Relaxed crystal structures

CaFeO3 (Pm-3m), relaxed in r2SCAN:
{"group": "Pm-3m", "cell": {"a": 3.746}, "sites": [["Ca", "1a", 0, 0, 0], ["Fe", "1b", 0.5, 0.5, 0.5], ["O", "3c", 0, 0.5, 0.5]]}

MnGeO3 (Pm-3m), relaxed in r2SCAN:
{"group": "Pm-3m", "cell": {"a": 3.687}, "sites": [["Mn", "1a", 0, 0, 0], ["Ge", "1b", 0.5, 0.5, 0.5], ["O", "3c", 0, 0.5, 0.5]]}

NaFeO3 (Pm-3m), relaxed in r2SCAN:
{"group": "Pm-3m", "cell": {"a": 3.702}, "sites": [["Na", "1a", 0, 0, 0], ["Fe", "1b", 0.5, 0.5, 0.5], ["O", "3c", 0, 0.5, 0.5]]}

NiMnO3 (Pm-3m), relaxed in r2SCAN:
{"group": "Pm-3m", "cell": {"a": 3.648}, "sites": [["Mn", "1a", 0, 0, 0], ["Ni", "1b", 0.5, 0.5, 0.5], ["O", "3c", 0, 0.5, 0.5]]}
